Relaxed structures: amorphous Al0.5Sn0.5O1.5N0.17 on GaN

The learned potential PET-MAD made the insulator by melting and quenching. DFT then relaxed each cell, the stacks only partly.

A periodic stack with two interfaces, and hydrogen caps where the channel is cut (Al23Ga120H18N129O76Sn23), relaxed in r2SCAN:
389
Lattice="9.5674 5.5237 0 -9.5674 5.5237 0 0 0 46.5923" pbc="T T T"
Ga -3.239 5.512 0.008
Ga 3.154 5.476 0.008
Ga -1.673 8.278 -0.003
Ga -1.657 2.711 0.052
Ga 1.498 2.701 0.052
Ga -6.423 5.48 0.059
Ga -0.05 5.496 0.053
N -0.071 1.78 0.643
N 3.108 1.807 0.649
N -4.797 4.563 0.648
N -1.636 4.58 0.628
N 1.538 4.568 0.642
N 4.738 4.56 0.593
N -3.247 7.345 0.645
N 3.17 7.316 0.633
N 6.322 7.342 0.646
N -0.031 7.355 0.574
N 7.899 4.563 0.671
N 1.564 10.077 0.668
Ga -0.01 1.828 2.597
Ga 3.184 1.839 2.592
Ga -4.782 4.594 2.591
Ga -1.605 4.601 2.597
Ga 1.592 4.6 2.602
Ga 4.787 4.597 2.556
Ga 7.958 4.601 2.584
Ga -3.2 7.369 2.586
Ga -0.004 7.374 2.574
Ga 3.192 7.36 2.585
Ga 6.365 7.356 2.583
Ga 1.588 10.122 2.599
N 0 0 3.237
N -4.784 2.762 3.237
N -1.595 2.762 3.237
N 1.595 2.762 3.237
N 4.784 2.762 3.237
N -6.378 5.524 3.237
N -3.189 5.524 3.237
N 0 5.524 3.237
N 3.189 5.524 3.237
N 6.378 5.524 3.237
N -1.595 8.286 3.237
N 1.595 8.286 3.237
Ga 0 0 5.194
Ga -4.784 2.762 5.194
Ga -1.595 2.762 5.194
Ga 1.595 2.762 5.194
Ga 4.784 2.762 5.194
Ga -6.378 5.524 5.194
Ga -3.189 5.524 5.194
Ga 0 5.524 5.194
Ga 3.189 5.524 5.194
Ga 6.378 5.524 5.194
Ga -1.595 8.286 5.194
Ga 1.595 8.286 5.194
N -3.189 1.841 5.835
N 0 1.841 5.835
N 3.189 1.841 5.835
N -7.973 4.603 5.835
N -4.784 4.603 5.835
N -1.595 4.603 5.835
N 1.595 4.603 5.835
N 4.784 4.603 5.835
N 7.973 4.603 5.835
N -3.189 7.365 5.835
N 0 7.365 5.835
N 3.189 7.365 5.835
Ga -3.189 1.841 7.792
Ga 0 1.841 7.792
Ga 3.189 1.841 7.792
Ga -7.973 4.603 7.792
Ga -4.784 4.603 7.792
Ga -1.595 4.603 7.792
Ga 1.595 4.603 7.792
Ga 4.784 4.603 7.792
Ga 7.973 4.603 7.792
Ga -3.189 7.365 7.792
Ga 0 7.365 7.792
Ga 3.189 7.365 7.792
N 0 0 8.432
N -4.784 2.762 8.432
N -1.595 2.762 8.432
N 1.595 2.762 8.432
N 4.784 2.762 8.432
N -6.378 5.524 8.432
N -3.189 5.524 8.432
N 0 5.524 8.432
N 3.189 5.524 8.432
N 6.378 5.524 8.432
N -1.595 8.286 8.432
N 1.595 8.286 8.432
Ga 0 0 10.389
Ga -4.784 2.762 10.389
Ga -1.595 2.762 10.389
Ga 1.595 2.762 10.389
Ga 4.784 2.762 10.389
Ga -6.378 5.524 10.389
Ga -3.189 5.524 10.389
Ga 0 5.524 10.389
Ga 3.189 5.524 10.389
Ga 6.378 5.524 10.389
Ga -1.595 8.286 10.389
Ga 1.595 8.286 10.389
N -3.189 1.841 11.029
N 0 1.841 11.029
N 3.189 1.841 11.029
N -7.973 4.603 11.029
N -4.784 4.603 11.029
N -1.595 4.603 11.029
N 1.595 4.603 11.029
N 4.784 4.603 11.029
N 7.973 4.603 11.029
N -3.189 7.365 11.029
N 0 7.365 11.029
N 3.189 7.365 11.029
H -3.189 1.841 12.049
H 0 1.841 12.049
H 3.189 1.841 12.049
H -7.973 4.603 12.049
H -1.595 4.603 12.049
H 4.784 4.603 12.049
H -3.189 7.365 12.049
H 0 7.365 12.049
H 3.189 7.365 12.049
H -3.189 1.841 16.009
H 0 1.841 16.009
H 3.189 1.841 16.009
H -7.973 4.603 16.009
H -1.595 4.603 16.009
H 4.784 4.603 16.009
H -3.189 7.365 16.009
H 0 7.365 16.009
H 3.189 7.365 16.009
N -3.189 1.841 17.029
N 0 1.841 17.029
N 3.189 1.841 17.029
N -7.973 4.603 17.029
N -4.784 4.603 17.029
N -1.595 4.603 17.029
N 1.595 4.603 17.029
N 4.784 4.603 17.029
N 7.973 4.603 17.029
N -3.189 7.365 17.029
N 0 7.365 17.029
N 3.189 7.365 17.029
Ga 0 0 17.669
Ga -4.784 2.762 17.669
Ga -1.595 2.762 17.669
Ga 1.595 2.762 17.669
Ga 4.784 2.762 17.669
Ga -6.378 5.524 17.669
Ga -3.189 5.524 17.669
Ga 0 5.524 17.669
Ga 3.189 5.524 17.669
Ga 6.378 5.524 17.669
Ga -1.595 8.286 17.669
Ga 1.595 8.286 17.669
N 0 0 19.626
N -4.784 2.762 19.626
N -1.595 2.762 19.626
N 1.595 2.762 19.626
N 4.784 2.762 19.626
N -6.378 5.524 19.626
N -3.189 5.524 19.626
N 0 5.524 19.626
N 3.189 5.524 19.626
N 6.378 5.524 19.626
N -1.595 8.286 19.626
N 1.595 8.286 19.626
Ga -3.189 1.841 20.266
Ga 0 1.841 20.266
Ga 3.189 1.841 20.266
Ga -7.973 4.603 20.266
Ga -4.784 4.603 20.266
Ga -1.595 4.603 20.266
Ga 1.595 4.603 20.266
Ga 4.784 4.603 20.266
Ga 7.973 4.603 20.266
Ga -3.189 7.365 20.266
Ga 0 7.365 20.266
Ga 3.189 7.365 20.266
N -3.189 1.841 22.223
N 0 1.841 22.223
N 3.189 1.841 22.223
N -7.973 4.603 22.223
N -4.784 4.603 22.223
N -1.595 4.603 22.223
N 1.595 4.603 22.223
N 4.784 4.603 22.223
N 7.973 4.603 22.223
N -3.189 7.365 22.223
N 0 7.365 22.223
N 3.189 7.365 22.223
Ga 0 0 22.863
Ga -4.784 2.762 22.863
Ga -1.595 2.762 22.863
Ga 1.595 2.762 22.863
Ga 4.784 2.762 22.863
Ga -6.378 5.524 22.863
Ga -3.189 5.524 22.863
Ga 0 5.524 22.863
Ga 3.189 5.524 22.863
Ga 6.378 5.524 22.863
Ga -1.595 8.286 22.863
Ga 1.595 8.286 22.863
N 0 0 24.82
N -4.784 2.762 24.82
N -1.595 2.762 24.82
N 1.595 2.762 24.82
N 4.784 2.762 24.82
N -6.378 5.524 24.82
N -3.189 5.524 24.82
N 0 5.524 24.82
N 3.189 5.524 24.82
N 6.378 5.524 24.82
N -1.595 8.286 24.82
N 1.595 8.286 24.82
Ga 4.796 4.606 25.446
Ga 1.589 10.127 25.421
Ga 0.015 1.846 25.471
Ga 3.186 1.86 25.465
Ga -4.78 4.598 25.473
Ga -1.579 4.615 25.502
Ga 1.601 4.606 25.467
Ga -3.17 7.374 25.464
Ga -0.002 7.38 25.473
Ga 3.195 7.37 25.495
Ga 6.377 7.364 25.478
Ga -1.593 10.117 25.47
N -7.966 4.635 27.329
N -3.162 1.858 27.434
N 0.065 1.876 27.42
N 3.214 1.906 27.42
N -4.766 4.617 27.448
N 1.663 4.649 27.402
N 4.867 4.618 27.383
N -3.106 7.389 27.4
N 0.038 7.439 27.399
N -1.561 10.124 27.411
N -1.52 4.661 27.527
N 3.241 7.382 27.481
Ga -6.407 5.56 27.919
Ga 0.021 0.025 27.986
Ga -1.545 2.771 28.044
Ga 3.292 5.514 28.015
Ga 6.449 5.536 28.048
Ga -3.173 5.569 28.034
Ga -4.708 8.294 27.997
Ga 1.623 2.836 28.146
Ga 0.139 5.635 28.088
Ga 1.635 8.346 28.051
Ga -4.734 2.776 28.161
Ga -1.53 8.3 28.188
O -1.434 2.397 29.812
O -6.728 5.712 29.75
O 0.743 6.184 29.789
O -4.52 8.26 29.83
O 1.721 8.768 29.841
O -0.061 10.862 29.833
O 1.496 3.378 29.914
O 3.612 5.211 29.893
O 6.526 5.152 29.916
O -3.397 5.768 29.893
O -4.482 2.768 29.999
N -1.276 8.323 30.148
Al 5.049 4.358 30.606
Al -8.086 4.879 30.702
Al 2.025 5.354 30.695
Al -1.469 10.158 30.676
Sn -5.139 6.291 30.872
Al 0.693 7.721 31.035
Sn -2.151 6.83 31.258
Sn -2.235 3.004 31.413
O 3.351 2.24 31.639
O 2.426 6.974 31.596
Sn 3.948 8.224 31.644
Sn 1.332 2.637 31.81
O -1.965 4.903 31.94
O -8.341 6.179 32.029
O 0.792 9.276 31.989
N -5.643 4.682 32.103
O 1.257 4.682 32.093
O -0.383 6.78 32.253
N 5.203 4.432 32.436
O 8.081 5.22 32.386
O -3.82 6.966 32.386
O -3.712 2.314 32.523
O -0.561 2.952 32.541
Al -0.338 4.982 32.805
Sn 4.355 2.811 33.322
Sn 0.369 10.569 33.496
O 2.294 3.083 33.632
Sn 6.646 4.781 33.86
Sn -5.34 4.904 34.124
O 3.965 8.142 34.199
Al -3.805 2.421 34.352
O -7.482 4.49 34.474
O -0.346 5.001 34.587
O -1.06 9.556 34.647
O -5.77 6.815 34.729
O 0.333 1.117 34.929
O 6.451 6.444 34.861
O -3.945 8.73 34.892
N -3.497 4.206 35.023
Al 2.611 8.523 35.319
Sn 1.984 2.329 35.383
N 1.298 7.339 35.558
Al 1.068 5.498 35.718
Al -1.658 5.164 35.833
O -2.042 6.952 35.87
O 2.139 4.158 36.057
Sn -0.434 8.258 36.141
Al -3.652 7.614 36.367
O -5.948 4.032 36.493
Al -0.059 0.829 36.675
Al -4.053 4.273 36.879
O -0.122 5.425 37.001
O 1.73 1.259 37.085
O -0.104 10.182 37.132
O -2.303 4.515 37.364
N -4.459 6.169 37.365
O -3.151 8.941 37.374
O -1.046 1.935 37.45
Sn -6.35 5.652 37.799
O -3.911 2.804 37.929
O -0.15 7.889 38.129
Al -2.017 3.024 38.346
Sn -0.557 5.968 38.827
Sn 5.931 4.185 39.044
O -7.356 4.454 39.02
Sn 0.112 9.678 39.108
O 4.864 5.754 39.294
Al 5.181 7.455 39.361
O -0.882 4.066 39.66
O -1.96 6.972 39.737
O 7.689 4.67 39.782
O -2.534 2.058 39.898
O 2.02 3.1 39.94
O 1.073 5.717 40.045
O -5.773 6.15 40.041
O 3.596 7.985 40.071
O -4.552 8.308 40.111
O -3.51 4.387 40.298
Sn -3.681 6.35 40.331
O 0.35 0.205 40.355
Al 3.338 2.31 40.58
Al 2.079 7.079 40.597
O 0.786 8.395 40.569
Al 0.724 3.93 40.663
Sn -6.365 4.326 40.952
Sn 8.182 6.26 41.143
Al -2.24 3.51 41.212
O -0.402 2.646 41.692
O 2.683 6.835 42.198
Al 0.271 9.035 42.174
O -2.74 1.965 42.319
O 3.23 2.071 42.311
O -3.412 6.937 42.293
O -1.163 10.104 42.422
O -1.607 4.743 42.499
O 1.313 4.394 42.578
N -5.143 4.491 42.557
O 1.891 9.563 42.551
O -0.133 7.396 42.823
Sn -1.849 6.577 43.538
Sn -0.359 3.542 43.594
Sn -5.007 6.271 43.583
Sn 1.502 6.396 43.656
Sn 2.889 3.426 43.765
Al -6.302 3.647 43.853
Al 6.3 7.345 44.024
Al 7.908 4.597 44.168
N 6.5 5.646 44.626
O 1.191 2.795 44.741
O 2.844 5.26 44.716
O -0.165 5.5 44.695
O -3.244 5.733 44.74
N -5.154 8.03 44.672
O 1.999 8.064 44.741
O 4.796 8.18 44.656
O -1.847 8.34 44.697
O -1.811 2.782 44.757
O -0.127 10.6 44.83
O -6.293 5.162 44.856
Ga 6.332 5.501 46.475
Ga -4.845 8.237 46.511
Ga 4.75 8.252 46.55
Ga 1.595 8.273 46.572
Ga -0.048 10.963 46.574

A periodic stack with two interfaces, and hydrogen caps where the channel is cut (Al23Ga120H18N129O76Sn23), relaxed in r2SCAN:
389
Lattice="9.5674 5.5237 0 -9.5674 5.5237 0 0 0 47.763" pbc="T T T"
Ga -3.132 5.558 0.019
Ga -0.016 0.017 0.073
Ga -1.585 2.818 0.061
Ga 4.737 2.809 0.139
Ga -6.407 5.523 0.13
Ga 6.348 5.519 0.06
Ga 3.166 5.581 0.082
N -3.184 1.859 0.609
N 0.01 1.863 0.647
N -4.753 4.642 0.623
N 1.587 4.615 0.641
N 7.959 4.614 0.649
N -3.211 7.402 0.649
N -0.009 7.395 0.588
N 3.198 7.45 0.599
N 3.16 1.836 0.701
N -1.566 4.645 0.697
N 4.753 4.661 0.732
N 1.558 10.128 0.682
Ga -3.194 1.847 2.571
Ga 0.004 1.846 2.595
Ga 3.18 1.842 2.625
Ga -4.772 4.602 2.578
Ga -1.588 4.611 2.615
Ga 1.59 4.602 2.591
Ga 4.78 4.615 2.64
Ga 7.969 4.601 2.596
Ga -3.188 7.367 2.594
Ga -0.001 7.37 2.561
Ga 3.194 7.387 2.563
Ga 1.586 10.119 2.617
N 0 0 3.237
N -4.784 2.762 3.237
N -1.595 2.762 3.237
N 1.595 2.762 3.237
N 4.784 2.762 3.237
N -6.378 5.524 3.237
N -3.189 5.524 3.237
N 0 5.524 3.237
N 3.189 5.524 3.237
N 6.378 5.524 3.237
N -1.595 8.286 3.237
N 1.595 8.286 3.237
Ga 0 0 5.194
Ga -4.784 2.762 5.194
Ga -1.595 2.762 5.194
Ga 1.595 2.762 5.194
Ga 4.784 2.762 5.194
Ga -6.378 5.524 5.194
Ga -3.189 5.524 5.194
Ga 0 5.524 5.194
Ga 3.189 5.524 5.194
Ga 6.378 5.524 5.194
Ga -1.595 8.286 5.194
Ga 1.595 8.286 5.194
N -3.189 1.841 5.835
N 0 1.841 5.835
N 3.189 1.841 5.835
N -7.973 4.603 5.835
N -4.784 4.603 5.835
N -1.595 4.603 5.835
N 1.595 4.603 5.835
N 4.784 4.603 5.835
N 7.973 4.603 5.835
N -3.189 7.365 5.835
N 0 7.365 5.835
N 3.189 7.365 5.835
Ga -3.189 1.841 7.792
Ga 0 1.841 7.792
Ga 3.189 1.841 7.792
Ga -7.973 4.603 7.792
Ga -4.784 4.603 7.792
Ga -1.595 4.603 7.792
Ga 1.595 4.603 7.792
Ga 4.784 4.603 7.792
Ga 7.973 4.603 7.792
Ga -3.189 7.365 7.792
Ga 0 7.365 7.792
Ga 3.189 7.365 7.792
N 0 0 8.432
N -4.784 2.762 8.432
N -1.595 2.762 8.432
N 1.595 2.762 8.432
N 4.784 2.762 8.432
N -6.378 5.524 8.432
N -3.189 5.524 8.432
N 0 5.524 8.432
N 3.189 5.524 8.432
N 6.378 5.524 8.432
N -1.595 8.286 8.432
N 1.595 8.286 8.432
Ga 0 0 10.389
Ga -4.784 2.762 10.389
Ga -1.595 2.762 10.389
Ga 1.595 2.762 10.389
Ga 4.784 2.762 10.389
Ga -6.378 5.524 10.389
Ga -3.189 5.524 10.389
Ga 0 5.524 10.389
Ga 3.189 5.524 10.389
Ga 6.378 5.524 10.389
Ga -1.595 8.286 10.389
Ga 1.595 8.286 10.389
N -3.189 1.841 11.029
N 0 1.841 11.029
N 3.189 1.841 11.029
N -7.973 4.603 11.029
N -4.784 4.603 11.029
N -1.595 4.603 11.029
N 1.595 4.603 11.029
N 4.784 4.603 11.029
N 7.973 4.603 11.029
N -3.189 7.365 11.029
N 0 7.365 11.029
N 3.189 7.365 11.029
H -3.189 1.841 12.049
H 0 1.841 12.049
H 3.189 1.841 12.049
H -7.973 4.603 12.049
H -1.595 4.603 12.049
H 4.784 4.603 12.049
H -3.189 7.365 12.049
H 0 7.365 12.049
H 3.189 7.365 12.049
H -3.189 1.841 16.009
H 0 1.841 16.009
H 3.189 1.841 16.009
H -7.973 4.603 16.009
H -1.595 4.603 16.009
H 4.784 4.603 16.009
H -3.189 7.365 16.009
H 0 7.365 16.009
H 3.189 7.365 16.009
N -3.189 1.841 17.029
N 0 1.841 17.029
N 3.189 1.841 17.029
N -7.973 4.603 17.029
N -4.784 4.603 17.029
N -1.595 4.603 17.029
N 1.595 4.603 17.029
N 4.784 4.603 17.029
N 7.973 4.603 17.029
N -3.189 7.365 17.029
N 0 7.365 17.029
N 3.189 7.365 17.029
Ga 0 0 17.669
Ga -4.784 2.762 17.669
Ga -1.595 2.762 17.669
Ga 1.595 2.762 17.669
Ga 4.784 2.762 17.669
Ga -6.378 5.524 17.669
Ga -3.189 5.524 17.669
Ga 0 5.524 17.669
Ga 3.189 5.524 17.669
Ga 6.378 5.524 17.669
Ga -1.595 8.286 17.669
Ga 1.595 8.286 17.669
N 0 0 19.626
N -4.784 2.762 19.626
N -1.595 2.762 19.626
N 1.595 2.762 19.626
N 4.784 2.762 19.626
N -6.378 5.524 19.626
N -3.189 5.524 19.626
N 0 5.524 19.626
N 3.189 5.524 19.626
N 6.378 5.524 19.626
N -1.595 8.286 19.626
N 1.595 8.286 19.626
Ga -3.189 1.841 20.266
Ga 0 1.841 20.266
Ga 3.189 1.841 20.266
Ga -7.973 4.603 20.266
Ga -4.784 4.603 20.266
Ga -1.595 4.603 20.266
Ga 1.595 4.603 20.266
Ga 4.784 4.603 20.266
Ga 7.973 4.603 20.266
Ga -3.189 7.365 20.266
Ga 0 7.365 20.266
Ga 3.189 7.365 20.266
N -3.189 1.841 22.223
N 0 1.841 22.223
N 3.189 1.841 22.223
N -7.973 4.603 22.223
N -4.784 4.603 22.223
N -1.595 4.603 22.223
N 1.595 4.603 22.223
N 4.784 4.603 22.223
N 7.973 4.603 22.223
N -3.189 7.365 22.223
N 0 7.365 22.223
N 3.189 7.365 22.223
Ga 0 0 22.863
Ga -4.784 2.762 22.863
Ga -1.595 2.762 22.863
Ga 1.595 2.762 22.863
Ga 4.784 2.762 22.863
Ga -6.378 5.524 22.863
Ga -3.189 5.524 22.863
Ga 0 5.524 22.863
Ga 3.189 5.524 22.863
Ga 6.378 5.524 22.863
Ga -1.595 8.286 22.863
Ga 1.595 8.286 22.863
N 0 0 24.82
N -4.784 2.762 24.82
N -1.595 2.762 24.82
N 1.595 2.762 24.82
N 4.784 2.762 24.82
N -6.378 5.524 24.82
N -3.189 5.524 24.82
N 0 5.524 24.82
N 3.189 5.524 24.82
N 6.378 5.524 24.82
N -1.595 8.286 24.82
N 1.595 8.286 24.82
Ga -4.793 4.601 25.449
Ga -1.6 4.599 25.425
Ga 0.003 7.365 25.447
Ga 3.196 7.357 25.446
Ga 0.003 1.836 25.471
Ga -7.97 4.613 25.454
Ga 1.608 4.598 25.47
Ga 4.782 4.606 25.468
Ga -6.378 7.36 25.465
Ga -3.183 7.371 25.488
Ga 6.379 7.359 25.465
Ga -1.591 10.115 25.469
N -1.613 4.581 27.343
N -0.002 1.807 27.421
N -7.962 4.615 27.384
N -4.799 4.576 27.382
N 1.634 4.578 27.422
N 4.799 4.604 27.419
N -6.359 7.343 27.394
N 0.048 7.331 27.387
N 3.229 7.335 27.373
N 6.392 7.317 27.434
N -1.584 10.051 27.42
N -3.16 7.364 27.478
Ga 0.011 5.466 27.937
Ga 1.647 8.286 27.943
Ga -1.576 2.752 27.993
Ga 4.774 2.763 28.033
Ga -3.215 5.493 27.991
Ga 6.415 5.462 28.021
Ga 4.791 8.271 28.017
Ga 1.606 2.731 28.088
Ga -6.368 5.513 28.071
Ga 3.206 5.522 28.1
Ga -1.506 8.211 28.119
Ga -0.001 11.008 28.06
O -0.32 5.409 29.732
O 1.946 8.34 29.745
O -1.768 2.938 29.838
O -3.268 5.292 29.827
O 1.536 2.634 29.873
O -4.699 2.767 29.903
O 4.494 2.962 29.852
O 3.42 5.748 29.932
O -0.121 10.613 29.855
O 6.585 5.37 29.966
N -6.354 5.516 29.992
O -1.127 8.129 29.994
Al -1.77 4.644 30.548
Sn -3.17 1.84 30.902
Sn 2.981 1.849 30.928
Al -0.092 6.798 30.868
Al -1.565 9.66 30.877
Al 2.992 7.291 31.011
Sn 1.576 9.973 30.952
Sn 4.742 4.553 31.122
Sn -4.773 4.68 31.181
O 1.409 6.87 31.692
O -1.403 6.018 31.77
O 4.804 6.46 31.884
O 3.222 9.01 31.881
O -3.085 9.067 31.868
O -1.704 1.181 32.087
N -2.924 3.834 32.132
O -8.045 6.231 32.084
O -4.743 6.534 32.12
O 3.349 3.397 32.184
O -0.252 9.784 32.152
Al -0.142 0.431 32.703
Al -2.075 5.292 33.148
Al -3.667 7.74 33.052
Sn -1.924 2.517 33.715
Al 3.333 2.861 33.963
O -0.929 4.307 34.013
O 4.983 3.04 34.221
O -2.685 6.578 34.15
N -0.517 1.158 34.327
O 1.767 3.492 34.348
O -6.675 6.823 34.884
Al 0.521 4.468 35.03
N -3.212 2.392 35.173
Sn 0.986 1.72 35.481
O -4.288 4.974 35.718
O 6.674 4.496 35.885
O 0.695 5.869 35.945
Al -2.975 6.115 35.913
O 3.377 8.96 36.122
Al -4.424 3.192 36.31
Sn 6.809 6.332 36.287
O 0.261 3.302 36.426
Sn -6.196 5.444 36.352
O -8.333 5.497 36.437
O -3.502 7.429 36.909
Sn 1.778 7.749 36.874
O -1.905 5.269 37.061
O 5.063 6.908 37.128
Al -2.624 8.91 37.168
O -0.943 8.9 37.557
O -1.268 0.877 37.676
Sn 0.133 4.942 37.832
Sn 0.092 10.472 38.044
O -4.102 3.669 38.095
N -6.075 6.344 38.089
Al -2.689 4.629 38.549
O 1.608 9.352 38.537
O 6.032 3.677 38.708
O 2.858 7.135 38.741
O -1.439 3.441 38.867
Sn -4.522 7.379 38.873
Sn 4.845 7.467 39.058
O 0.787 0.99 39.305
O -3.156 6.019 39.572
O 6.464 6.446 39.598
Sn -1.128 1.686 39.679
Al -7.002 6.409 39.723
Al 6.548 4.708 40.041
O 8.374 4.856 40.219
Sn 2.298 8.547 40.191
O 3.672 2.148 40.288
N 2.734 4.872 40.602
O -6.847 4.988 40.839
N 4.184 8.144 40.884
O -2.008 8.027 41.201
O -1.565 4.585 41.265
O 5.564 4.468 41.359
N 1.988 4.736 41.391
O 0.941 8.186 41.536
O -1.054 1.855 41.599
Sn -2.447 6.215 41.705
Sn -0.649 9.256 41.81
Sn -5.189 4.292 41.969
O -4.323 5.988 42.174
Al -1.648 3.276 42.369
Al 5.1 4.172 42.919
O -3.348 3.207 43.035
O -6.218 4.233 43.729
O -1.896 6.223 43.747
O -0.364 9.702 43.728
O -0.621 3.634 43.779
O 4.885 5.772 43.83
O 3.708 3.57 43.86
O -3.125 8.967 43.892
O 1.595 1.02 43.974
O 7.744 6.397 44.297
Sn 5.948 7.345 44.509
Sn 1.641 6.493 44.683
Sn 1.483 10.175 44.74
O -4.754 6.562 44.782
Al -2.972 7.246 44.837
Sn -0.049 1.943 44.85
Al 3.285 2.153 44.908
Al 7.617 4.521 44.897
Al -1.32 4.864 45.016
Al -5.121 4.796 45.086
Al 4.433 4.686 45.271
N -4.481 3.154 45.768
O 1.484 8.395 45.801
O 1.677 2.574 45.897
O 0.113 5.577 45.866
O -1.912 8.447 45.898
O -1.319 3.108 46.024
O 6.133 5.292 45.978
O 9.495 5.498 45.952
O -2.669 5.691 45.989
O 3.154 5.697 45.992
O -6.567 5.293 46.058
O 4.305 3.128 46.166
Ga -4.741 2.818 47.61
Ga 1.615 2.779 47.746
Ga 0.008 5.542 47.74
Ga -1.626 8.306 47.716
Ga 1.583 8.333 47.706
